Relaxed structures from a DFT study of these cases:
- tetrakis(dimethylamido)hafnium adsorbed on a full inhibitor layer of (3-aminopropyl)triethoxysilane (bound by APTES + H* → SiC7H18NO2* + C2H6O; 1.4 per nm²) on amorphous SiO2 with 4.1 OH per nm²
- the reaction O-H* + Hf(NMe2)4 → O-Hf(NMe2)3* + HNMe2 (Hf(NMe2)4 = tetrakis(dimethylamido)hafnium) at a full inhibitor layer of (3-aminopropyl)triethoxysilane (bound by APTES + H* → SiC7H18NO2* + C2H6O; 1.4 per nm²) on amorphous SiO2 with 4.1 OH per nm²
- the reaction [C7H17NO2Si]H* + Hf(NMe2)4 → [C7H17NO2Si]Hf(NMe2)3* + HNMe2 (Hf(NMe2)4 = tetrakis(dimethylamido)hafnium) at a full inhibitor layer of (3-aminopropyl)triethoxysilane (bound by APTES + H* → SiC7H18NO2* + C2H6O; 1.4 per nm²) on amorphous SiO2 with 4.1 OH per nm²
- the reaction O-H* + Hf(NMe2)4 → O-Hf(NMe2)3* + HNMe2 (Hf(NMe2)4 = tetrakis(dimethylamido)hafnium) at a full inhibitor layer of (3-aminopropyl)triethoxysilane (bound by APTES + H* → SiC7H18NO2* + C2H6O; 1.4 per nm²), less one molecule per cell, on amorphous SiO2 with 4.1 OH per nm²
- the reaction [C7H17NO2Si]H* + Hf(NMe2)4 → [C7H17NO2Si]Hf(NMe2)3* + HNMe2 (Hf(NMe2)4 = tetrakis(dimethylamido)hafnium) at a full inhibitor layer of (3-aminopropyl)triethoxysilane (bound by APTES + H* → SiC7H18NO2* + C2H6O; 1.4 per nm²), less one molecule per cell, on amorphous SiO2 with 4.1 OH per nm²

They can include metastable forms and reference structures, such as a clean host or a free molecule. Learned potentials proposed many of the starting structures, and made any amorphous part.

A slab (C7H29NO62Si30), relaxed in r2SCAN+rVV10 with the first 34 atoms held:
129
Lattice="12.0481 0 0 -0.1842 12.0409 0 0 0 27.5" pbc="T T F"
H 6.495 8.504 6
H 1.397 2.37 6.221
H 5.891 4.253 6.189
H 11.44 11.547 6.235
O 0.269 11.591 6.618
O 0.771 2.226 6.933
O 8.161 3.645 7.092
H 10.633 4.226 7.212
Si 6.606 3.958 7.436
Si 6.571 8.685 7.449
Si 0.771 0.764 7.654
O 7.192 10.182 7.743
H 2.94 4.14 7.884
Si 9.444 3.98 8.027
O 5.941 2.668 8.148
O 7.549 7.546 8.092
O 5.076 8.57 8.086
O 2.237 0.405 8.21
O 6.488 5.182 8.481
O 9.145 0.083 8.704
O 11.695 0.874 8.784
O 9.067 5.368 8.81
O 3.884 10.753 8.875
O 9.703 2.679 8.951
Si 7.654 6.183 8.968
Si 7.948 10.878 9
Si 3.326 0.06 9.347
Si 10.2 1.178 9.301
Si 4.285 9.267 9.312
O 8.806 9.659 9.647
O 2.968 8.441 9.835
O 6.863 11.426 10.101
O 5.329 9.28 10.562
O 2.308 11.819 10.685
Si 3.016 4.297 9.33
O 2.996 5.889 9.484
O 4.473 1.166 9.664
Si 5.369 2.517 9.675
O 4.387 3.751 9.989
O 1.806 3.579 10.137
O 7.291 6.466 10.511
Si 2.837 7.029 10.586
O 6.521 2.631 10.838
O 10.325 1.075 10.899
Si 9.185 9.474 11.22
O 1.389 6.824 11.289
O 11.714 3.259 11.505
O 10.668 10.001 11.495
Si 1.28 3.313 11.646
O 4.119 7.038 11.594
O 8.992 7.962 11.731
Si 7.091 11.481 11.709
O 9.046 3.163 11.844
Si 10.464 2.328 11.912
Si 4.96 8.405 11.921
O 7.954 0.851 12.04
Si 7.594 2.414 12.043
Si 7.646 7.085 11.953
Si 1.991 0.291 12.129
O 8.156 10.35 12.106
O 1.944 1.928 12.211
O 0.306 11.815 12.315
O 6.392 7.963 12.524
O 1.643 4.59 12.611
Si 1.12 6.136 12.74
O 5.84 11.34 12.724
Si 11.437 10.585 12.789
O 3.972 9.266 12.864
O 7.95 5.928 13.016
O 11.648 6.179 13.317
O 0.295 9.341 13.283
O 2.715 11.622 13.273
O 10.764 1.819 13.397
O 7.164 2.737 13.577
H 9.241 3.859 13.756
O 1.915 7.147 13.754
O 10.42 11.213 13.893
Si 3.343 10.283 13.959
Si 1.133 8.463 14.358
Si 5.938 11.3 14.381
Si 10.395 0.691 14.51
Si 8.483 5.754 14.537
H 5.059 3.998 14.626
O 9.295 4.338 14.592
H 7.989 10.406 14.561
H 2.831 2.604 14.657
O 8.813 0.881 14.789
H 4.033 5.402 14.829
O 6.238 0.757 14.949
Si 7.477 1.8 14.923
Si 11.216 6.533 14.883
O 9.625 6.864 14.903
O 2.272 9.481 14.89
O 7.091 10.292 14.885
O 4.532 10.738 14.935
H 1.868 4.022 15.04
C 4.594 4.638 15.385
O 0.033 7.835 15.374
C 2.459 3.219 15.481
O 7.25 5.871 15.549
H 11.078 4.529 15.724
H 5.83 8.27 15.744
O 11.304 0.902 15.802
H 0.069 1.483 15.821
O 11.624 5.313 15.87
N 1.538 2.393 16.287
O 7.611 2.608 16.278
C 3.63 3.812 16.262
Si 5.895 5.502 16.393
H 4.175 8.296 16.387
C 5.227 8.147 16.648
H 2.066 1.645 16.732
H 4.188 3 16.743
H 6.972 3.198 16.735
H 1.174 2.962 17.047
H 3.234 4.436 17.072
O 5.372 6.819 17.165
H 5.488 10.152 17.366
O 6.3 4.439 17.582
C 5.661 9.132 17.707
H 6.724 9.017 17.923
H 8.245 4.856 18.164
C 7.251 4.773 18.616
H 5.094 8.97 18.625
H 6.976 5.744 19.034
H 7.51 2.73 19.233
C 7.225 3.689 19.666
H 6.227 3.6 20.096
H 7.928 3.928 20.465

A slab (C15H53HfN5O62Si30), relaxed in r2SCAN+rVV10 with the first 34 atoms held:
166
Lattice="12.0481 0 0 -0.1842 12.0409 0 0 0 30" pbc="T T F"
H 6.495 8.504 6
H 1.397 2.37 6.221
H 5.891 4.253 6.189
H 11.44 11.547 6.236
O 0.269 11.591 6.618
O 0.771 2.226 6.933
O 8.161 3.645 7.092
H 10.633 4.226 7.212
Si 6.606 3.958 7.436
Si 6.571 8.685 7.449
Si 0.771 0.764 7.654
O 7.192 10.182 7.744
H 2.94 4.14 7.884
Si 9.444 3.98 8.027
O 5.941 2.668 8.148
O 7.549 7.546 8.092
O 5.076 8.57 8.086
O 2.237 0.405 8.21
O 6.488 5.182 8.481
O 9.145 0.083 8.704
O 11.695 0.874 8.784
O 9.067 5.368 8.81
O 3.884 10.753 8.875
O 9.703 2.679 8.951
Si 7.654 6.183 8.968
Si 7.948 10.878 9.001
Si 3.326 0.06 9.346
Si 10.2 1.178 9.301
Si 4.285 9.267 9.312
O 8.806 9.659 9.647
O 2.968 8.441 9.835
O 6.863 11.426 10.101
O 5.329 9.28 10.562
O 2.308 11.819 10.685
Si 3.007 4.292 9.331
O 2.994 5.886 9.48
O 4.476 1.164 9.663
Si 5.368 2.517 9.676
O 4.378 3.745 9.99
O 1.792 3.58 10.136
O 7.289 6.466 10.512
Si 2.839 7.027 10.58
O 6.518 2.64 10.843
O 10.314 1.067 10.899
Si 9.191 9.472 11.218
O 1.394 6.829 11.285
O 11.707 3.234 11.529
O 10.679 9.986 11.481
Si 1.272 3.307 11.648
O 4.123 7.033 11.588
O 8.992 7.96 11.733
Si 7.095 11.48 11.706
Si 10.457 2.298 11.943
O 9.046 3.157 11.86
Si 4.961 8.4 11.915
O 7.941 0.853 12.043
Si 7.591 2.417 12.049
Si 7.645 7.088 11.952
Si 1.987 0.293 12.128
O 8.159 10.348 12.101
O 1.955 1.929 12.21
O 0.303 11.82 12.307
O 6.39 7.964 12.527
O 1.637 4.59 12.603
Si 1.127 6.138 12.733
O 5.842 11.333 12.723
Si 11.432 10.588 12.78
O 3.971 9.261 12.857
O 7.935 5.931 13.025
O 11.65 6.201 13.294
O 0.322 9.354 13.261
O 2.718 11.623 13.272
O 10.734 1.786 13.423
O 7.15 2.735 13.586
H 9.247 3.857 13.773
O 1.919 7.148 13.752
Si 3.346 10.283 13.946
O 10.395 11.185 13.867
Si 1.141 8.474 14.34
H 5.062 4.389 14.366
Si 5.945 11.299 14.373
H 2.56 2.946 14.496
Si 8.504 5.774 14.531
Si 10.412 0.651 14.574
O 9.297 4.351 14.603
H 8.009 10.457 14.592
O 8.789 0.851 14.782
Si 7.479 1.78 14.914
Si 11.224 6.566 14.853
O 9.636 6.899 14.869
O 2.285 9.48 14.891
O 7.104 10.301 14.885
O 4.54 10.726 14.93
O 6.217 0.752 14.965
H 3.945 5.581 14.997
H 1.993 4.4 15.297
C 4.634 4.779 15.295
O 0.037 7.863 15.363
C 2.46 3.419 15.479
H 11.182 4.518 15.62
O 7.312 5.919 15.593
H 5.822 8.269 15.721
O 11.317 0.813 15.827
H 0.921 2.104 15.828
O 11.625 5.348 15.843
H 4.457 2.765 16.02
C 3.854 3.682 16.046
O 7.6 2.579 16.291
N 1.619 2.622 16.368
Si 5.926 5.553 16.374
H 4.244 8.396 16.52
H 6.957 3.199 16.692
C 5.305 8.183 16.682
H 3.547 1.254 16.822
H 1.793 11.643 16.795
H 3.379 10.889 17.046
H 11.403 1.529 17.138
H 3.748 3.947 17.102
O 5.416 6.852 17.197
H 5.817 10.166 17.319
H 1.355 5.101 17.451
C 2.632 11.548 17.491
O 6.278 4.453 17.558
N 3.373 0.854 17.74
H 9.728 3.019 17.655
C 5.907 9.142 17.68
H 11.242 3.947 17.753
H 6.968 8.928 17.818
H 5.387 0.222 17.988
H 2.845 5.816 18.104
N 11.446 1.883 18.165
C 10.67 3.137 18.204
H 8.211 4.911 18.15
H 9.755 0.649 18.434
Hf 1.616 2.209 18.397
C 1.922 5.277 18.365
H 2.27 11.111 18.418
C 4.649 0.866 18.473
H 5.031 1.888 18.483
C 7.221 4.766 18.599
H 5.401 9.057 18.644
H 11.123 11.932 18.832
C 10.736 0.816 18.891
N 2.221 4.027 19.048
H 1.329 5.943 19.008
H 7.542 2.701 19.113
H 6.918 5.705 19.07
H 10.445 3.404 19.241
H 4.497 0.539 19.499
C 7.242 3.633 19.596
H 10.6 1.087 19.938
H 6.255 3.498 20.042
H 3.954 4.79 19.968
N 1.738 1.139 20.204
C 3.02 4.271 20.234
H 2.732 11.432 20.279
H 7.953 3.85 20.396
H 0.452 2.772 20.656
H 3.279 3.334 20.729
C 2.075 12.032 20.905
H 2.492 4.911 20.957
C 0.907 1.892 21.134
H 1.271 11.37 21.266
H 0.087 1.284 21.543
H 2.839 0.29 21.794
H 1.488 2.272 21.988

A slab (C13H46HfN4O62Si30), relaxed in r2SCAN+rVV10 with the first 34 atoms held:
156
Lattice="12.0481 0 0 -0.1842 12.0409 0 0 0 30" pbc="T T F"
H 6.495 8.504 6
H 1.397 2.37 6.221
H 5.891 4.253 6.189
H 11.44 11.547 6.235
O 0.269 11.591 6.618
O 0.771 2.226 6.933
O 8.161 3.645 7.092
H 10.633 4.226 7.212
Si 6.606 3.958 7.436
Si 6.571 8.685 7.449
Si 0.771 0.764 7.654
O 7.192 10.182 7.744
H 2.94 4.14 7.884
Si 9.444 3.98 8.027
O 5.941 2.668 8.148
O 7.549 7.546 8.092
O 5.076 8.57 8.086
O 2.237 0.405 8.21
O 6.488 5.182 8.481
O 9.145 0.083 8.704
O 11.695 0.874 8.784
O 9.067 5.368 8.81
O 3.884 10.753 8.875
O 9.703 2.679 8.951
Si 7.654 6.183 8.968
Si 7.948 10.878 9.001
Si 3.326 0.06 9.346
Si 10.2 1.178 9.301
Si 4.285 9.267 9.312
O 8.806 9.659 9.647
O 2.968 8.441 9.835
O 6.863 11.426 10.101
O 5.329 9.28 10.562
O 2.308 11.819 10.685
Si 3.007 4.287 9.331
O 2.989 5.88 9.485
O 4.476 1.163 9.664
Si 5.368 2.516 9.674
O 4.379 3.743 9.992
O 1.793 3.561 10.128
O 7.298 6.461 10.516
Si 2.839 7.027 10.58
O 6.527 2.636 10.829
O 10.315 1.068 10.902
Si 9.191 9.47 11.215
O 1.388 6.836 11.276
O 11.713 3.23 11.539
O 10.682 9.984 11.468
Si 1.28 3.303 11.645
O 4.123 7.032 11.585
O 8.992 7.962 11.739
Si 7.091 11.479 11.706
Si 10.461 2.3 11.944
O 9.049 3.151 11.877
Si 4.958 8.402 11.917
Si 7.585 2.417 12.047
Si 7.645 7.085 11.96
Si 1.995 0.29 12.133
O 7.94 0.853 12.051
O 8.168 10.354 12.105
O 1.954 1.926 12.22
O 0.304 11.821 12.316
O 6.392 7.968 12.524
O 1.642 4.595 12.583
Si 1.125 6.139 12.722
O 5.841 11.32 12.718
Si 11.441 10.578 12.765
O 3.968 9.262 12.854
O 7.937 5.941 13.043
O 11.651 6.195 13.29
O 0.317 9.351 13.263
O 2.718 11.615 13.274
O 10.752 1.773 13.428
O 7.122 2.753 13.569
O 1.92 7.143 13.74
H 9.222 3.882 13.767
O 10.379 11.178 13.843
Si 3.352 10.279 13.956
Si 1.148 8.467 14.339
H 7.959 10.315 14.419
Si 5.937 11.294 14.374
Si 10.329 0.626 14.51
H 3.008 2.952 14.537
O 9.287 4.354 14.609
Si 8.505 5.787 14.555
H 5.134 4.234 14.668
O 8.76 0.903 14.782
O 6.197 0.757 14.938
Si 7.421 1.813 14.912
H 4.128 5.64 14.925
Si 11.239 6.56 14.856
O 9.654 6.898 14.877
O 2.288 9.469 14.885
O 7.115 10.316 14.883
O 4.544 10.713 14.935
H 2.006 4.316 15.012
C 2.564 3.458 15.404
O 0.043 7.863 15.359
H 1.074 2.059 15.461
C 4.672 4.844 15.453
H 11.214 4.52 15.647
O 7.328 5.957 15.621
O 11.252 0.689 15.802
O 11.667 5.35 15.842
H 5.815 8.354 15.823
N 1.679 2.551 16.116
O 7.554 2.613 16.275
C 3.688 3.993 16.273
Si 5.983 5.622 16.493
H 1.859 11.556 16.462
H 4.221 8.349 16.604
H 11.159 1.25 16.654
H 4.218 3.153 16.737
H 6.953 3.235 16.738
C 5.296 8.242 16.78
H 3.264 4.582 17.093
O 5.534 6.936 17.322
H 5.56 10.279 17.403
H 9.652 3.135 17.451
H 3.089 10.852 17.523
C 2.045 11.191 17.472
O 6.37 4.509 17.644
H 1.404 10.312 17.634
H 11.19 3.974 17.71
C 5.786 9.276 17.765
H 6.865 9.193 17.899
Hf 1.278 2.054 18.038
C 10.537 3.187 18.101
N 11.244 1.912 18.154
H 9.485 0.742 18.309
H 8.279 4.997 18.29
N 1.953 0.195 18.434
C 7.289 4.801 18.716
H 5.297 9.135 18.731
C 10.447 0.889 18.821
H 10.798 11.98 18.816
H 7.648 2.721 19.139
H 10.204 3.504 19.098
H 6.949 5.709 19.221
N 2.111 3.399 19.307
H 0.597 4.859 19.257
H 2.241 5.508 19.304
H 4.14 3.967 19.44
H 3.847 2.224 19.508
C 7.33 3.625 19.661
C 1.593 4.699 19.675
C 3.453 3.197 19.819
C 2.002 11.81 19.799
H 10.228 1.161 19.862
H 3.045 11.497 19.954
H 6.347 3.447 20.098
H 1.361 10.96 20.073
H 1.977 0.583 20.502
H 8.036 3.822 20.469
H 1.521 4.814 20.766
H 3.481 3.235 20.919
